Relaxed structures from a DFT study of these cases:
- an O vacancy with 2 N in place of 2 O beside it near the interface of amorphous Al2O3 on amorphous InGaZnO4
- an O vacancy near the interface of amorphous Al2O3 on amorphous InGaZnO4

They can include metastable forms and reference structures, such as a clean host or a free molecule. Learned potentials proposed many of the starting structures, and made any amorphous part.

A periodic cell (Al52Ga20In20N2O155Zn20), relaxed in r2SCAN:
269
Lattice="11 0 0 0 11 0 0 0 25.6374" pbc="T T T"
Ga 8.391 3.856 0.273
O 7.597 9.547 0.304
N 0.19 9.817 0.285
In 2.648 3.984 0.522
O 5.843 7.261 0.629
Zn 6.893 0.292 0.68
Zn 3.519 0.535 0.706
O 1.473 7.61 0.945
In 3.719 7.603 1.036
Ga 5.769 5.373 1.054
O 9.149 5.431 1.052
O 5.819 3.277 1.154
In 9.402 9.268 1.196
O 3.911 5.472 1.27
In 0.128 6.096 1.32
O 9.084 2.778 1.604
Zn 0.008 2.893 1.602
O 3.313 9.804 1.641
O 3.103 2.216 1.651
O 0.416 1.007 1.795
Zn 1.409 9.636 1.8
O 1.045 4.397 2.224
O 5.797 0.336 2.358
O 9.646 7.599 2.547
Ga 5.814 2.171 2.562
O 8.799 10.723 2.607
O 6.459 5.599 2.849
Zn 8.495 5.864 2.904
O 4.365 7.729 3.079
Ga 10.429 0.347 3.173
Ga 2.872 2.047 3.452
Zn 8.867 2.915 3.516
O 0.431 9.742 3.547
In 4.298 9.917 3.502
O 1.04 6.715 3.587
O 7.165 2.14 3.83
O 4.614 2.74 3.887
Zn 5.024 4.751 3.957
Ga 1.386 4.875 4.006
Ga 10.738 8.003 3.994
O 2.945 0.391 4.195
O 9.36 4.61 4.237
Zn 2.883 7.15 4.192
In 7.394 10.977 4.202
In 6.077 7.373 4.317
O 1.712 3.024 4.446
O 10.137 1.534 4.547
O 6.039 9.442 4.503
O 3.232 5.244 4.559
O 7.958 6.96 5.047
O 2.967 8.824 5.113
Zn 1.639 10.206 5.055
Ga 5.734 2.473 5.497
O 6.184 4.283 5.52
O 8.794 10.096 5.546
Zn 0.146 2.973 5.696
O 10.685 8.118 5.788
O 0.869 4.945 5.892
O 6.624 0.962 5.983
In 8.289 5.038 5.956
O 5.088 6.854 6.132
In 2.813 4.061 6.382
In 9.8 0.577 6.547
O 4.16 2.351 6.588
In 8.701 8.273 6.651
O 0.856 10.768 6.745
Zn 0.298 6.542 6.781
In 3.88 8.301 6.931
Zn 2.74 0.958 7.098
O 9.737 2.659 7.066
O 1.504 2.559 7.207
O 4.144 10.411 7.301
Zn 5.658 5.417 7.373
O 9.421 6.31 7.416
O 1.755 7.694 7.618
In 6.354 10.841 7.682
O 7.429 4.449 7.779
O 7.042 8.835 7.827
Ga 0.821 9.305 7.9
O 4.007 4.533 8.035
O 8.432 0.43 8.177
In 8.066 2.569 8.51
Ga 4.404 2.73 8.555
O 10.115 9.041 8.601
O 6.064 1.893 8.66
In 0.233 3.063 8.826
Zn 8.518 5.521 9.036
O 4.189 8.337 9.043
O 3.317 1.183 9.118
Ga 3.866 10.235 9.208
O 5.934 6.119 9.274
O 1.95 9.774 9.354
O 10.936 1.109 9.521
Zn 2.259 7.622 9.585
O 9.407 3.812 9.654
In 6.293 8.159 9.67
O 5.674 10.407 9.82
O 1.702 3.91 10
In 9.339 10.948 10.033
Zn 1.634 0.527 10.12
Ga 9.984 7.902 10.121
O 8.316 7.073 10.229
Ga 4.69 5.288 10.329
O 4.537 3.422 10.381
O 0.492 6.937 10.376
Zn 6.077 1.282 10.568
O 8.029 1.508 10.603
O 3.2 6.412 10.755
Ga 2.877 3.003 11.184
O 9.76 9.364 11.296
In 1.233 5.35 11.593
O 2.165 1.403 11.707
In 9.157 2.854 11.709
O 3.37 9.354 11.832
O 5.886 8.485 11.949
O 5.43 5.926 12.012
Zn 7.511 6.271 11.959
Ga 4.217 7.507 11.975
O 10.933 3.707 12.175
O 5.195 1.223 12.252
O 8.098 4.527 12.392
Zn 4.988 10.325 12.387
O 2.838 4.235 12.519
O 10.114 1.093 12.748
Ga 0.936 1.271 13.059
Ga 9.785 8.903 13.091
O 8.286 7.728 13.198
Ga 2.265 9.106 13.317
Zn 4.345 4.893 13.424
O 0.532 8.245 13.414
O 3.24 7.331 13.498
Ga 5.911 2.032 13.703
O 0.62 5.578 13.669
O 7.77 2.18 13.781
Ga 6.681 8.425 13.763
Al 0.004 3.978 13.934
O 1.496 10.741 13.911
O 5.858 3.837 14.017
Al 7.739 4.056 14.054
O 6.239 10.181 14.055
O 0.995 2.578 14.319
O 9.46 9.905 14.572
Al 0.638 6.962 14.662
In 9.283 1.029 14.767
O 9.451 3.85 14.818
O 7.446 5.568 15.029
O 3.085 9.216 15.092
O 5.712 7.593 15.199
O 4.112 5.676 15.335
Al 3.636 7.491 15.312
O 5.302 1.434 15.386
O 10.186 7.215 15.609
Al 1.919 10.419 15.655
Al 6.171 10.912 15.665
O 3.048 3.377 15.839
Al 5.81 5.649 15.82
O 1.966 6.756 15.757
Al 8.626 6.459 16.05
Al 1.367 2.501 16.086
Al 2.455 5.029 16.095
Al 9.793 8.957 16.052
O 7.817 0.26 16.218
O 2.217 0.983 16.303
O 0.671 4.238 16.307
O 8.155 8.217 16.339
O 10.501 1.85 16.375
Al 4.561 2.728 16.432
O 0.431 9.648 16.364
Al 9.813 3.542 16.654
O 5.719 4.067 16.781
O 5.501 9.736 16.776
Al 6.475 8.193 16.909
O 8.052 2.769 17.198
O 8.896 5.104 17.187
O 3.951 7.655 17.267
O 6.619 6.366 17.353
Al 7.26 4.271 17.622
O 2.684 10.137 17.675
Al 7.886 1.123 17.762
Al 4.156 9.302 17.821
O 4.239 1.908 17.949
O 2.564 5.192 17.863
O 1.494 2.512 18.096
Al 0.942 9.552 18.078
Al 2.588 1.014 18.159
Al 2.724 6.865 18.308
O 10.262 3.449 18.507
Al 1.112 4.288 18.501
O 1.348 7.917 18.545
O 10.151 9.06 18.549
O 6.444 0.538 18.617
O 9.312 0.791 18.747
Al 10.872 1.765 18.744
O 6.714 8.482 18.686
O 0.077 5.712 18.814
O 0.839 0.155 18.867
Al 7.18 6.77 19.119
Al 9.432 5.003 19.195
Al 10.663 7.39 19.233
O 7.451 4.7 19.328
O 8.912 6.796 19.309
Al 5.073 1.495 19.482
O 4.513 9.337 19.598
Al 6.341 9.965 19.738
Al 9.461 10.277 19.655
O 3.282 0.83 19.913
O 3.468 6.725 19.906
O 1.843 4.224 20.293
O 5.95 6.379 20.341
O 0.435 1.853 20.517
O 5.947 2.807 20.454
O 7.944 10.203 20.456
Al 4.824 7.745 20.7
Al 0.962 0.124 20.759
Al 6.16 4.63 20.803
O 5.539 0.347 20.868
O 9.786 4.654 20.918
O 2.029 9.665 20.901
Al 2.949 5.443 20.986
O 0.052 7.375 20.961
Al 3.723 10.402 20.968
O 10.413 10.339 21.092
O 6.156 8.796 21.401
Al 1.326 2.981 21.452
O 4.37 4.588 21.646
Al 6.579 1.683 21.797
Al 0.099 5.677 21.766
Al 1.559 8.078 21.828
O 3.64 8.208 21.999
O 1.84 6.222 22.105
Al 7.485 9.698 22.082
O 8.249 2.368 22.228
O 7.236 4.882 22.298
Al 8.893 4.166 22.369
O 2.693 2.423 22.513
O 1.012 0.338 22.584
O 0.466 3.937 22.633
O 3.863 10.905 22.781
Al 4.134 3.377 22.916
O 8.924 9.199 22.907
Al 10.536 10.221 22.912
O 6.978 0.199 22.973
O 5.596 2.403 23.129
O 9.859 5.919 23.064
Al 2.459 0.823 23.337
Al 9.601 7.625 23.352
N 0.388 8.511 23.379
O 5.273 6.571 23.63
Al 4.329 8.003 23.582
Al 6.819 5.86 23.727
Al 5.364 10.904 23.737
Al 8.652 1.716 23.851
O 9.948 0.553 24.157
O 9.323 3.547 24.185
O 7.907 7.234 24.214
O 5.569 9.195 24.173
Al 0.124 3.897 24.332
O 4.086 3.528 24.679
O 3.046 8.279 24.741
O 2.124 0.479 24.997
Al 5.713 2.655 25.03
Al 1.275 8.55 24.985
O 6.825 4.71 25.137
Al 6.746 8.251 25.138
O 5.162 0.839 25.242
O 7.48 1.976 25.179
O 0.554 2.518 25.331
O 1.012 5.091 25.255
Al 0.384 0.688 25.52

A periodic cell (Al52Ga20In20N2O155Zn20), relaxed in r2SCAN:
269
Lattice="11 0 0 0 11 0 0 0 25.6374" pbc="T T T"
Ga 8.381 3.826 0.282
O 7.604 9.544 0.318
N 0.173 9.797 0.298
In 2.656 3.972 0.537
Zn 6.846 0.271 0.644
O 5.845 7.249 0.619
Zn 3.545 0.506 0.713
O 1.475 7.59 0.928
O 9.161 5.401 1.035
In 3.722 7.594 1.042
Ga 5.776 5.363 1.062
O 5.842 3.267 1.159
In 9.398 9.258 1.246
O 3.918 5.465 1.282
In 0.137 6.075 1.305
O 3.105 2.197 1.64
O 9.066 2.751 1.62
Zn 10.992 2.866 1.62
O 3.31 9.764 1.638
O 0.411 0.983 1.82
Zn 1.411 9.612 1.802
O 5.677 0.335 2.24
O 1.041 4.374 2.217
Ga 5.817 2.132 2.554
O 9.682 7.553 2.551
O 8.837 10.65 2.723
O 6.482 5.592 2.852
Zn 8.517 5.813 2.887
O 4.421 7.728 3.084
Ga 10.47 0.325 3.237
Ga 2.903 2.018 3.443
Zn 8.863 2.847 3.544
In 4.367 9.917 3.469
O 1.104 6.692 3.577
O 0.469 9.706 3.56
O 7.155 2.04 3.837
O 4.638 2.724 3.886
Zn 5.06 4.735 3.973
Ga 1.411 4.848 3.994
Ga 10.788 7.954 3.993
O 2.993 0.364 4.188
O 9.34 4.566 4.227
Zn 2.944 7.131 4.209
In 6.138 7.385 4.319
O 1.734 2.989 4.428
In 7.54 10.963 4.383
O 6.125 9.464 4.466
O 10.118 1.502 4.596
O 3.256 5.215 4.557
Zn 1.699 10.16 5.038
O 8.002 6.966 5.081
O 3.046 8.802 5.131
Ga 5.766 2.43 5.498
O 6.22 4.24 5.519
Zn 0.143 2.887 5.672
O 10.748 8.067 5.783
O 8.89 10.123 5.762
O 0.863 4.882 5.865
In 8.304 5.024 5.955
O 6.714 0.986 6.094
O 5.14 6.818 6.119
In 2.817 4.007 6.347
O 4.173 2.306 6.563
In 8.775 8.238 6.72
Zn 0.341 6.483 6.769
O 0.966 10.712 6.756
In 9.911 0.512 6.88
In 3.961 8.27 6.946
Zn 2.781 0.894 7.067
O 9.747 2.623 7.121
O 1.514 2.516 7.189
O 4.229 10.37 7.335
Zn 5.67 5.376 7.371
O 9.466 6.242 7.409
O 1.841 7.598 7.601
O 7.444 4.439 7.788
O 7.046 8.801 7.839
Ga 0.891 9.199 7.848
In 6.418 10.828 7.78
O 4.002 4.497 8.011
O 8.436 0.404 8.431
In 8.052 2.569 8.543
Ga 4.381 2.701 8.529
O 10.18 8.905 8.477
O 6.044 1.893 8.673
In 0.242 3.074 8.789
Zn 8.533 5.528 9.028
O 3.316 1.152 9.082
O 4.224 8.294 9.072
Ga 3.883 10.19 9.23
O 10.914 1.047 9.337
O 5.94 6.077 9.283
O 1.973 9.718 9.332
Zn 2.266 7.566 9.582
O 9.445 3.846 9.663
In 6.318 8.125 9.674
O 5.654 10.41 9.919
Zn 1.617 0.515 9.985
O 1.667 3.913 10.014
Ga 9.993 7.932 10.071
O 8.324 7.082 10.219
Ga 4.684 5.257 10.323
In 9.36 0.201 10.429
O 4.503 3.39 10.381
O 0.484 6.938 10.39
Zn 5.993 1.381 10.585
O 7.926 1.723 10.681
O 3.187 6.361 10.764
Ga 2.84 2.994 11.185
O 9.747 9.357 11.276
O 2.114 1.373 11.607
In 1.196 5.338 11.614
In 9.149 3.04 11.702
O 3.391 9.315 11.801
O 5.408 5.889 12.015
Zn 7.483 6.339 11.958
Ga 4.213 7.472 11.967
O 5.905 8.428 11.967
O 5.144 1.213 12.277
O 10.966 3.66 12.276
Zn 5.034 10.298 12.284
O 8.082 4.624 12.446
O 10.068 1 12.474
O 2.794 4.184 12.562
Ga 0.876 1.221 12.935
Ga 9.788 8.901 13.074
O 8.289 7.748 13.228
Ga 2.273 9.092 13.277
Zn 4.335 4.85 13.412
O 0.526 8.252 13.405
O 3.224 7.322 13.487
O 0.555 5.601 13.643
Ga 5.915 2.001 13.702
O 7.779 2.173 13.756
Ga 6.675 8.431 13.784
O 1.481 10.725 13.838
O 5.854 3.807 14.023
O 6.246 10.188 14.049
Al 0.043 3.978 14.078
Al 7.712 4.064 14.073
O 0.828 2.386 14.313
O 9.479 9.955 14.54
Al 0.617 6.974 14.649
In 9.287 1.066 14.752
O 9.397 3.802 14.834
O 7.423 5.573 15.047
O 3.063 9.214 15.074
O 5.693 7.59 15.208
O 4.091 5.667 15.319
Al 3.61 7.488 15.298
O 5.309 1.432 15.395
O 10.171 7.241 15.605
Al 1.887 10.423 15.588
O 1.946 6.751 15.74
Al 6.17 10.908 15.664
O 3.029 3.353 15.782
Al 5.784 5.67 15.824
Al 1.352 2.47 16.049
O 0.647 4.223 16.007
Al 2.425 5.011 16.043
Al 8.611 6.48 16.044
Al 9.777 8.987 16.029
O 7.819 0.276 16.211
O 2.203 0.962 16.284
O 8.135 8.244 16.314
O 0.418 9.665 16.34
O 10.472 1.844 16.445
Al 4.551 2.735 16.41
Al 9.758 3.537 16.656
O 5.693 4.085 16.783
O 5.489 9.732 16.772
Al 6.465 8.198 16.911
O 8.026 2.793 17.217
O 8.896 5.123 17.182
O 3.929 7.642 17.254
O 6.618 6.372 17.358
Al 7.237 4.309 17.622
O 2.68 10.14 17.686
Al 7.867 1.135 17.759
O 2.49 5.167 17.817
Al 4.139 9.29 17.812
O 4.222 1.925 17.932
O 1.487 2.545 18.036
Al 2.579 1.015 18.136
Al 0.94 9.563 18.052
Al 2.692 6.843 18.28
O 10.282 3.479 18.48
O 1.335 7.921 18.515
O 10.149 9.078 18.539
O 6.425 0.544 18.601
Al 1.132 4.27 18.623
O 9.289 0.806 18.749
Al 10.853 1.764 18.671
O 6.707 8.488 18.684
O 0.831 0.174 18.83
O 0.095 5.712 18.841
Al 7.18 6.781 19.129
Al 9.431 5.022 19.19
Al 10.668 7.406 19.228
O 7.453 4.725 19.329
O 8.918 6.813 19.294
Al 5.062 1.514 19.465
O 4.498 9.337 19.59
Al 9.449 10.288 19.646
Al 6.324 9.974 19.731
O 3.262 0.856 19.895
O 3.449 6.703 19.878
O 1.875 4.198 20.322
O 5.94 6.388 20.341
O 5.948 2.819 20.438
O 7.93 10.202 20.444
O 0.44 1.876 20.465
Al 0.957 0.144 20.731
Al 4.803 7.749 20.688
O 5.518 0.362 20.848
Al 6.159 4.64 20.812
O 9.784 4.663 20.91
O 2.027 9.68 20.889
Al 3.713 10.434 20.942
Al 2.955 5.451 21.007
O 0.056 7.391 20.955
O 10.411 10.358 21.075
O 6.131 8.809 21.394
Al 1.317 2.955 21.476
O 4.375 4.597 21.654
Al 6.576 1.693 21.789
Al 0.085 5.691 21.769
Al 1.562 8.087 21.828
O 3.615 8.165 21.996
O 1.822 6.213 22.106
Al 7.476 9.695 22.071
O 8.253 2.365 22.22
O 7.246 4.886 22.295
Al 8.901 4.161 22.369
O 2.694 2.427 22.534
O 1.006 0.379 22.556
O 0.435 3.918 22.633
O 3.849 10.894 22.759
O 6.961 0.197 22.947
Al 4.135 3.388 22.926
O 8.921 9.202 22.885
Al 10.536 10.235 22.896
O 5.604 2.428 23.114
O 9.854 5.933 23.062
Al 2.454 0.815 23.343
Al 9.599 7.638 23.358
N 0.392 8.531 23.373
O 5.281 6.564 23.618
Al 4.327 7.989 23.578
Al 6.828 5.858 23.732
Al 5.352 10.89 23.709
Al 8.66 1.716 23.847
O 9.947 0.543 24.147
O 9.32 3.539 24.186
O 7.911 7.239 24.217
O 5.571 9.188 24.166
Al 0.124 3.865 24.341
O 4.094 3.536 24.686
O 3.048 8.271 24.736
O 2.12 0.447 24.999
Al 5.717 2.657 25.023
Al 1.276 8.552 24.984
O 6.827 4.701 25.134
Al 6.75 8.252 25.143
O 5.143 0.845 25.19
O 7.478 1.963 25.167
O 1.026 5.061 25.245
O 0.536 2.488 25.345
Al 0.382 0.663 25.54

A periodic cell (Al52Ga20In20N2O155Zn20), relaxed in r2SCAN:
269
Lattice="11 0 0 0 11 0 0 0 25.6374" pbc="T T T"
Ga 8.386 3.837 0.277
O 7.609 9.553 0.322
N 0.176 9.803 0.299
In 2.663 3.981 0.537
Zn 6.843 0.281 0.633
O 5.849 7.256 0.617
Zn 3.561 0.512 0.717
O 1.48 7.596 0.928
O 9.166 5.414 1.025
In 3.728 7.604 1.045
Ga 5.781 5.371 1.063
O 5.849 3.278 1.158
O 3.923 5.474 1.287
In 0.143 6.083 1.305
In 9.403 9.266 1.253
O 3.107 2.207 1.637
O 9.069 2.763 1.615
Zn 10.996 2.871 1.618
O 3.314 9.766 1.64
O 0.418 0.988 1.814
Zn 1.416 9.619 1.8
O 5.646 0.354 2.205
O 1.04 4.38 2.221
Ga 5.822 2.139 2.551
O 9.693 7.558 2.555
O 8.849 10.644 2.744
O 6.489 5.606 2.853
Zn 8.522 5.819 2.876
O 4.437 7.742 3.088
Ga 10.482 0.335 3.236
Ga 2.915 2.026 3.44
Zn 8.864 2.855 3.539
In 4.391 9.932 3.462
O 1.117 6.7 3.582
O 0.481 9.713 3.563
O 7.156 2.034 3.837
O 4.646 2.735 3.884
Zn 5.066 4.748 3.976
Ga 1.414 4.852 3.997
Ga 10.801 7.961 3.996
O 3.01 0.371 4.186
O 9.331 4.579 4.22
Zn 2.958 7.141 4.212
In 6.155 7.405 4.319
O 1.747 2.991 4.431
In 7.59 10.981 4.429
O 6.158 9.489 4.455
O 10.114 1.529 4.568
O 3.26 5.223 4.561
Zn 1.717 10.164 5.031
O 8.014 6.988 5.091
O 3.065 8.809 5.139
Ga 5.775 2.433 5.495
O 6.225 4.244 5.519
Zn 0.144 2.862 5.667
O 10.765 8.07 5.788
O 8.931 10.15 5.814
O 0.857 4.871 5.862
In 8.305 5.04 5.949
O 6.731 1.003 6.116
O 5.159 6.823 6.116
In 2.817 4 6.34
O 4.178 2.303 6.559
In 8.789 8.246 6.729
Zn 0.348 6.475 6.763
O 1.002 10.704 6.762
In 9.954 0.49 6.996
In 3.98 8.27 6.951
Zn 2.795 0.888 7.064
O 9.752 2.605 7.134
O 1.516 2.509 7.187
O 4.246 10.369 7.347
Zn 5.674 5.374 7.369
O 9.475 6.249 7.411
O 1.86 7.579 7.6
O 7.453 4.446 7.785
O 7.052 8.806 7.843
Ga 0.915 9.178 7.835
In 6.418 10.834 7.794
O 4.003 4.497 8.003
O 8.418 0.4 8.476
In 8.049 2.575 8.542
Ga 4.379 2.704 8.524
O 10.199 8.915 8.472
O 6.042 1.901 8.679
In 0.245 3.081 8.783
Zn 8.54 5.536 9.027
O 3.316 1.154 9.08
O 4.234 8.292 9.078
Ga 3.888 10.188 9.241
O 10.902 1.03 9.299
O 5.946 6.074 9.285
O 1.982 9.711 9.33
Zn 2.275 7.563 9.583
O 9.451 3.853 9.661
In 6.326 8.123 9.675
O 5.651 10.418 9.94
Zn 1.611 0.513 9.964
O 1.666 3.917 10.012
Ga 10.003 7.946 10.07
O 8.333 7.092 10.218
Ga 4.691 5.258 10.329
O 4.502 3.393 10.379
O 0.489 6.946 10.391
In 9.353 0.221 10.46
Zn 5.987 1.405 10.592
O 7.92 1.751 10.694
O 3.192 6.36 10.768
Ga 2.839 2.995 11.18
O 9.754 9.366 11.279
O 2.097 1.376 11.588
In 1.203 5.345 11.615
In 9.151 3.065 11.701
O 3.401 9.317 11.798
O 5.411 5.891 12.018
Zn 7.487 6.355 11.961
Ga 4.22 7.476 11.969
O 5.915 8.427 11.969
O 5.141 1.221 12.283
O 10.97 3.671 12.278
Zn 5.051 10.303 12.266
O 10.072 1.01 12.466
O 8.085 4.641 12.453
O 2.797 4.181 12.561
Ga 0.88 1.226 12.934
Ga 9.796 8.908 13.076
O 8.296 7.758 13.232
Ga 2.283 9.1 13.276
Zn 4.336 4.851 13.414
O 0.534 8.261 13.406
O 3.228 7.329 13.488
O 0.564 5.609 13.645
Ga 5.919 2.006 13.705
O 7.784 2.182 13.76
Ga 6.682 8.44 13.789
O 1.49 10.733 13.836
O 5.858 3.813 14.025
O 6.255 10.198 14.048
Al 0.048 3.987 14.08
Al 7.715 4.072 14.077
O 0.827 2.39 14.312
O 9.487 9.967 14.54
Al 0.624 6.983 14.65
In 9.29 1.077 14.758
O 9.402 3.812 14.835
O 7.427 5.582 15.049
O 3.07 9.222 15.073
O 5.697 7.598 15.209
O 4.096 5.674 15.319
Al 3.616 7.496 15.299
O 5.314 1.44 15.398
O 10.176 7.25 15.605
Al 1.894 10.431 15.587
O 1.952 6.759 15.742
Al 6.176 10.915 15.664
O 3.034 3.36 15.78
Al 5.789 5.679 15.826
Al 1.357 2.478 16.049
O 0.653 4.231 16.004
Al 2.431 5.019 16.043
Al 8.617 6.489 16.044
Al 9.782 8.997 16.03
O 7.825 0.283 16.213
O 2.207 0.97 16.283
O 8.14 8.254 16.312
O 0.425 9.673 16.339
O 10.477 1.854 16.446
Al 4.556 2.744 16.411
Al 9.762 3.546 16.658
O 5.697 4.095 16.785
O 5.494 9.74 16.772
Al 6.471 8.207 16.913
O 8.031 2.803 17.217
O 8.901 5.132 17.182
O 3.935 7.65 17.254
O 6.623 6.381 17.36
Al 7.241 4.318 17.623
O 2.686 10.149 17.684
Al 7.872 1.145 17.76
O 2.496 5.174 17.817
Al 4.144 9.299 17.812
O 4.226 1.934 17.932
O 1.492 2.555 18.035
Al 2.583 1.024 18.136
Al 0.946 9.572 18.052
Al 2.696 6.852 18.279
O 10.287 3.489 18.48
O 1.34 7.93 18.514
O 10.154 9.087 18.537
O 6.428 0.553 18.6
Al 1.138 4.278 18.625
O 9.294 0.816 18.749
Al 10.859 1.774 18.672
O 6.713 8.497 18.684
O 0.836 0.184 18.829
O 0.1 5.721 18.839
Al 7.186 6.791 19.13
Al 9.436 5.031 19.191
Al 10.674 7.415 19.228
O 7.459 4.735 19.329
O 8.924 6.823 19.294
Al 5.066 1.524 19.464
O 4.504 9.346 19.59
Al 9.455 10.297 19.646
Al 6.329 9.983 19.731
O 3.266 0.865 19.895
O 3.454 6.713 19.877
O 1.881 4.207 20.322
O 5.945 6.398 20.34
O 5.954 2.829 20.435
O 7.936 10.211 20.442
O 0.447 1.885 20.465
Al 0.963 0.153 20.731
Al 4.808 7.758 20.689
O 5.523 0.372 20.847
Al 6.163 4.65 20.812
O 9.791 4.673 20.911
O 2.031 9.688 20.887
Al 3.717 10.442 20.941
Al 2.96 5.461 21.006
O 0.063 7.4 20.954
O 10.416 10.368 21.075
O 6.136 8.819 21.393
Al 1.323 2.964 21.477
O 4.38 4.606 21.652
Al 6.582 1.704 21.787
Al 0.091 5.7 21.771
Al 1.567 8.097 21.827
O 3.62 8.175 21.995
O 1.828 6.223 22.106
Al 7.482 9.704 22.07
O 8.259 2.374 22.218
O 7.252 4.897 22.293
Al 8.906 4.17 22.368
O 2.701 2.436 22.535
O 1.013 0.387 22.556
O 0.443 3.928 22.632
O 3.853 10.902 22.756
O 6.966 0.207 22.944
Al 4.14 3.399 22.926
O 8.927 9.211 22.884
Al 10.542 10.244 22.896
O 5.612 2.445 23.11
O 9.86 5.943 23.062
Al 2.461 0.823 23.346
Al 9.604 7.647 23.359
N 0.398 8.539 23.372
O 5.286 6.572 23.612
Al 4.332 7.997 23.578
Al 6.832 5.868 23.73
Al 5.357 10.897 23.704
Al 8.667 1.725 23.845
O 9.953 0.551 24.145
O 9.327 3.548 24.183
O 7.916 7.25 24.217
O 5.576 9.197 24.166
Al 0.131 3.872 24.34
O 4.101 3.55 24.686
O 3.053 8.278 24.736
O 2.129 0.452 25.002
Al 5.723 2.67 25.019
Al 1.282 8.559 24.984
O 6.831 4.71 25.131
Al 6.755 8.262 25.144
O 5.146 0.859 25.176
O 7.483 1.972 25.163
O 1.032 5.067 25.247
O 0.541 2.494 25.342
Al 0.39 0.669 25.54
